Relaxed structures from a DFT study of B on Si's site next to C on N's site in Si3N4 (P63/m); on the N site with 3 Si at 1.73 Å

They can include metastable forms, forms that only their symmetry keeps from distorting, and reference structures, such as a clean host or a free molecule. Many lattices were held, and may come from another functional. Learned potentials proposed many of the starting structures, and made any amorphous part.

A supercell with the defect (1 B, 1 C, 95 N and 71 Si atoms, charge +2), relaxed in r2SCAN:
168
Lattice="0 -13.173 0 11.4082 -6.5865 0 -3.8027 6.5865 11.6245" pbc="T T T"
N 8.725 -15.4 0.7
B 5.995 -14.3 0.688
Si 10.072 -14.32 0.713
N 5.293 -13.015 0.718
N 1.374 -11.151 0.715
N 8.973 -11.205 0.72
Si -0.228 -10.497 0.721
Si 7.399 -10.486 0.709
N 0.009 -8.796 0.733
N 7.6 -8.775 0.707
N 4.819 -8.745 0.729
Si 1.593 -8.139 0.722
Si 9.187 -8.103 0.71
Si 6.224 -7.734 0.718
N 1.316 -6.433 0.702
N 9.009 -6.38 0.721
N 5.216 -4.62 0.719
N 0.983 -2.174 0.737
Si 3.585 -4.135 0.791
Si 2.299 -1.052 0.789
C 3.446 -2.371 1.551
N 6.416 -14.922 2.008
Si 7.913 -15.872 2.123
Si 5.18 -11.974 2.132
N 10.392 -17.596 2.186
N 9.99 -13.382 2.176
N 2.239 -13.26 2.196
Si 9.791 -11.662 2.177
Si 2.18 -11.549 2.185
N 3.802 -10.961 2.163
N 6.588 -10.987 2.165
Si 4.014 -9.232 2.183
N 2.419 -8.557 2.197
N 10.005 -8.568 2.172
N 6.198 -6.786 2.18
Si 1.292 -5.55 2.185
Si 8.999 -5.447 2.18
Si 6.046 -5.07 2.173
N 2.822 -4.788 2.185
N -0.013 -4.415 2.183
N 7.62 -4.385 2.178
Si 0.156 -2.705 2.183
N 3.48 -2.341 2.896
Si 5.942 -14.399 3.535
N 8.623 -15.342 3.619
Si 10.037 -14.315 3.638
N 5.217 -12.913 3.614
N 8.961 -11.217 3.634
Si -0.232 -10.499 3.648
Si 7.389 -10.488 3.628
N -0.024 -8.795 3.647
N 4.811 -8.751 3.641
N 7.593 -8.779 3.626
Si 9.182 -8.109 3.634
Si 6.217 -7.738 3.633
N 9.015 -6.386 3.636
N 5.208 -4.565 3.622
Si 3.561 -4.106 3.564
N 0.956 -2.179 3.638
Si 2.267 -1.084 3.571
N 1.373 -11.141 3.655
Si 1.57 -8.141 3.664
N 1.307 -6.434 3.67
N 2.776 -4.428 5.048
N 6.289 -1.924 5.022
N 2.408 -0.218 5.042
Si 5.173 -11.968 5.107
Si 2.206 -11.639 5.082
N 3.792 -10.965 5.075
N 6.587 -10.991 5.085
Si 4.001 -9.241 5.097
N 2.414 -8.559 5.121
N -1.424 -6.798 5.099
N 6.183 -6.787 5.082
Si 1.341 -5.454 5.09
Si 8.995 -5.448 5.096
Si -1.611 -5.075 5.094
Si 6.022 -5.068 5.085
N -0.019 -4.396 5.092
N 7.612 -4.403 5.082
Si 0.172 -2.684 5.103
Si 7.876 -2.714 5.085
N -1.4 -1.975 5.092
N -1.029 2.177 5.104
N 3.81 -2.202 6.385
N 8.634 -15.354 6.537
N 5.205 -12.959 6.52
N 1.369 -11.226 6.538
Si 7.396 -10.495 6.547
N 7.593 -8.779 6.538
Si 9.183 -8.105 6.549
Si 6.211 -7.739 6.541
N 5.188 -4.601 6.525
Si 3.598 -3.924 6.506
N 1.014 -2.18 6.531
Si 5.392 -1.5 6.494
Si 2.414 -1.166 6.509
N 8.973 -11.215 6.551
Si -0.21 -10.503 6.56
N 0.004 -8.787 6.584
N 4.804 -8.753 6.55
Si 1.593 -8.105 6.589
Si -1.372 -7.742 6.558
N 1.41 -6.38 6.55
N 9.018 -6.379 6.551
N 6.226 -1.961 7.948
Si 5.185 -12.013 7.991
N 3.801 -10.979 7.983
N 6.588 -11.001 7.993
Si 4.002 -9.258 8.008
N -1.391 -6.805 8.02
N 6.192 -6.788 7.988
Si 1.381 -5.42 7.99
Si -1.589 -5.076 8.002
Si 6.018 -5.066 7.988
N -0.001 -4.388 7.997
N 2.789 -4.401 7.963
N 7.608 -4.385 7.992
Si 0.205 -2.672 7.994
Si 7.816 -2.671 7.987
N -1.378 -1.971 7.992
N 2.406 -0.22 7.964
Si -2.417 1.16 8.003
Si 2.215 1.508 7.986
N -1.012 2.188 8.023
N 2.414 -8.554 8.063
Si 7.398 -10.502 9.446
N 4.824 -8.764 9.447
N 7.606 -8.785 9.446
Si 6.225 -7.741 9.439
N 1.403 -6.362 9.446
N 5.179 -4.613 9.435
Si 3.598 -3.912 9.423
N 1.022 -2.177 9.442
N 3.807 -2.197 9.397
Si -2.211 -1.522 9.446
Si 5.393 -1.514 9.417
Si 2.424 -1.161 9.427
N -2.398 0.203 9.446
N 5.206 0.206 9.436
N 1.388 1.968 9.446
N -2.782 4.413 9.447
Si 1.614 -8.069 9.546
Si -1.371 -7.751 9.479
N -2.423 -4.625 9.453
Si -0.195 2.665 9.481
N 0.022 -8.787 9.616
Si 5.185 -12.017 10.89
N 3.805 -10.963 10.894
N 6.59 -11.012 10.893
Si 4.04 -9.252 10.909
N -1.399 -6.79 10.935
N 6.194 -6.788 10.89
Si 1.394 -5.425 10.886
Si 6.006 -5.069 10.89
Si -1.586 -5.044 10.907
N 0.014 -4.395 10.925
N 2.79 -4.404 10.883
N 7.599 -4.39 10.901
Si 0.219 -2.67 10.898
Si 7.798 -2.682 10.883
N -1.366 -1.977 10.895
N 6.224 -1.966 10.879
N 2.404 -0.209 10.882
Si -2.452 1.133 10.902
Si 2.234 1.511 10.883
N -1.015 2.14 10.931
N 2.507 -8.391 11.038
